Relaxed structures: I4/mmm Na2HgO2(001) on P63/mmc MoSe2(0001)

5 cells of Na2HgO2(001) on 6 of MoSe2(0001), with [010] along [11-20]; the film is strained by +2.7% and −1.2% in the plane and +0.0% along its normal. The learned potential PET-MAD placed the film on the substrate, for up to three pairs of terminations. DFT then relaxed up to 6 Å on each side of the interface, with the rest of the substrate held and the rest of the film rigid, and the same atoms of each slab alone.

The interface (15 Hg, 24 Mo, 30 Na, 30 O and 48 Se atoms), relaxed in r2SCAN+rVV10:
147
Lattice="3.31 0 0 0 17.1991 0 0 0 57.6" pbc="T T F"
Se 1.66 0.955 6.889
Se 0.005 3.822 6.889
Se 1.66 6.688 6.889
Se 0.005 9.555 6.889
Se 1.66 12.421 6.889
Se 0.005 15.288 6.889
Mo 0.003 1.91 8.544
Mo 1.658 4.777 8.544
Mo 0.003 7.643 8.544
Mo 1.658 10.51 8.544
Mo 0.003 13.376 8.544
Mo 1.658 16.243 8.544
Se 1.657 0.954 10.193
Se 0.002 3.82 10.193
Se 1.657 6.687 10.193
Se 0.002 9.553 10.193
Se 1.657 12.42 10.193
Se 0.002 15.286 10.193
Se 0 1.911 13.478
Se 1.655 4.777 13.478
Se 0 7.644 13.478
Se 1.655 10.511 13.478
Se 0 13.377 13.478
Se 1.655 16.244 13.478
Mo 1.655 0.956 15.137
Mo 0 3.822 15.137
Mo 1.655 6.689 15.137
Mo 0 9.555 15.137
Mo 1.655 12.422 15.137
Mo 0 15.288 15.137
Se 0 1.911 16.796
Se 1.655 4.777 16.796
Se 0 7.644 16.796
Se 1.655 10.511 16.796
Se 0 13.377 16.796
Se 1.655 16.244 16.796
Se 1.655 0.956 20.041
Se 0 3.822 20.041
Se 1.655 6.689 20.041
Se 0 9.555 20.041
Se 1.655 12.422 20.041
Se 0 15.288 20.041
Mo 0 1.911 21.7
Mo 1.655 4.777 21.7
Mo 0 7.644 21.7
Mo 1.655 10.511 21.7
Mo 0 13.377 21.7
Mo 1.655 16.244 21.7
Se 1.655 0.956 23.359
Se 0 3.822 23.359
Se 1.655 6.689 23.359
Se 0 9.555 23.359
Se 1.655 12.422 23.359
Se 0 15.288 23.359
Se 3.302 1.904 26.598
Se 1.645 4.77 26.599
Se 3.299 7.637 26.599
Se 1.646 10.5 26.601
Se 3.301 13.365 26.601
Se 1.644 16.231 26.599
Mo 1.647 0.946 28.253
Mo 3.3 3.816 28.255
Mo 1.644 6.681 28.254
Mo 3.301 9.546 28.257
Mo 1.647 12.409 28.258
Mo 3.298 15.276 28.257
Se 3.304 1.902 29.903
Se 1.643 4.769 29.912
Se 3.299 7.631 29.915
Se 1.646 10.499 29.918
Se 3.303 13.367 29.912
Se 1.641 16.237 29.909
Na 2.642 5.599 32.818
Na 2.632 9.037 32.811
Na 2.619 12.472 32.828
Na 2.647 15.912 32.831
Na 2.619 2.158 32.853
O 0.992 7.319 33.144
O 0.962 10.754 33.15
O 0.977 0.435 33.157
O 0.971 3.88 33.154
O 0.985 14.193 33.15
Hg 0.974 0.43 35.137
Hg 0.969 3.874 35.136
Hg 0.986 7.313 35.126
Hg 0.961 10.751 35.132
Hg 0.981 14.192 35.132
O 0.971 0.428 37.115
O 0.972 3.869 37.114
O 0.972 7.309 37.105
O 0.97 10.748 37.11
O 0.971 14.187 37.11
Na 2.627 2.149 37.482
Na 2.628 5.59 37.48
Na 2.626 9.028 37.478
Na 2.626 12.468 37.48
Na 2.626 15.907 37.482
Na 0.972 0.429 39.412
Na 0.972 3.869 39.412
Na 0.972 7.309 39.412
Na 0.972 10.748 39.412
Na 0.972 14.188 39.412
O 2.627 2.149 39.782
O 2.627 5.589 39.782
O 2.627 9.029 39.782
O 2.627 12.468 39.782
O 2.627 15.908 39.782
Hg 2.627 2.149 41.778
Hg 2.627 5.589 41.778
Hg 2.627 9.029 41.778
Hg 2.627 12.468 41.778
Hg 2.627 15.908 41.778
O 2.627 2.149 43.773
O 2.627 5.589 43.773
O 2.627 9.029 43.773
O 2.627 12.468 43.773
O 2.627 15.908 43.773
Na 0.972 0.429 44.144
Na 0.972 3.869 44.144
Na 0.972 7.309 44.144
Na 0.972 10.748 44.144
Na 0.972 14.188 44.144
Na 2.627 2.149 46.07
Na 2.627 5.589 46.07
Na 2.627 9.029 46.07
Na 2.627 12.468 46.07
Na 2.627 15.908 46.07
O 0.97 0.429 46.426
O 0.97 3.869 46.426
O 0.97 7.309 46.426
O 0.97 10.749 46.426
O 0.97 14.188 46.426
Hg 0.977 0.429 48.408
Hg 0.977 3.869 48.408
Hg 0.977 7.309 48.408
Hg 0.977 10.748 48.408
Hg 0.977 14.188 48.408
O 0.985 0.429 50.399
O 0.985 3.869 50.399
O 0.985 7.309 50.399
O 0.985 10.749 50.399
O 0.985 14.188 50.399
Na 2.636 2.149 50.71
Na 2.636 5.589 50.71
Na 2.636 9.029 50.71
Na 2.636 12.469 50.71
Na 2.636 15.908 50.71

The strained slab of I4/mmm Na2HgO2(001) alone (15 Hg, 30 Na and 30 O atoms), relaxed in r2SCAN+rVV10:
75
Lattice="3.31 0 0 0 17.1991 0 0 0 32" pbc="T T F"
Na 2.64 2.148 7.059
Na 2.641 5.587 7.059
Na 2.642 9.027 7.059
Na 2.642 12.467 7.059
Na 2.641 15.907 7.059
O 0.987 0.428 7.377
O 0.987 3.868 7.377
O 0.988 7.308 7.377
O 0.988 10.747 7.377
O 0.988 14.187 7.377
Hg 0.978 0.427 9.359
Hg 0.979 3.867 9.359
Hg 0.98 7.307 9.359
Hg 0.981 10.746 9.359
Hg 0.98 14.186 9.359
O 0.969 0.426 11.336
O 0.971 3.866 11.336
O 0.972 7.306 11.335
O 0.972 10.745 11.336
O 0.971 14.185 11.336
Na 2.625 2.147 11.708
Na 2.627 5.586 11.708
Na 2.627 9.025 11.708
Na 2.628 12.464 11.708
Na 2.625 15.904 11.708
Na 0.97 0.427 13.635
Na 0.97 3.867 13.635
Na 0.97 7.306 13.635
Na 0.97 10.746 13.635
Na 0.97 14.186 13.635
O 2.625 2.147 14.005
O 2.625 5.586 14.005
O 2.625 9.026 14.005
O 2.625 12.466 14.005
O 2.625 15.906 14.005
Hg 2.625 2.147 16.001
Hg 2.625 5.586 16.001
Hg 2.625 9.026 16.001
Hg 2.625 12.466 16.001
Hg 2.625 15.906 16.001
O 2.625 2.147 17.997
O 2.625 5.586 17.997
O 2.625 9.026 17.997
O 2.625 12.466 17.997
O 2.625 15.906 17.997
Na 0.97 0.427 18.367
Na 0.97 3.867 18.367
Na 0.97 7.306 18.367
Na 0.97 10.746 18.367
Na 0.97 14.186 18.367
Na 2.625 2.147 20.293
Na 2.625 5.586 20.293
Na 2.625 9.026 20.293
Na 2.625 12.466 20.293
Na 2.625 15.906 20.293
O 0.969 0.427 20.649
O 0.969 3.867 20.649
O 0.969 7.306 20.649
O 0.969 10.746 20.649
O 0.969 14.186 20.649
Hg 0.975 0.427 22.631
Hg 0.975 3.867 22.631
Hg 0.975 7.306 22.631
Hg 0.975 10.746 22.631
Hg 0.975 14.186 22.631
O 0.984 0.427 24.622
O 0.984 3.867 24.622
O 0.984 7.307 24.622
O 0.984 10.746 24.622
O 0.984 14.186 24.622
Na 2.635 2.147 24.933
Na 2.635 5.587 24.933
Na 2.635 9.026 24.933
Na 2.635 12.466 24.933
Na 2.635 15.906 24.933
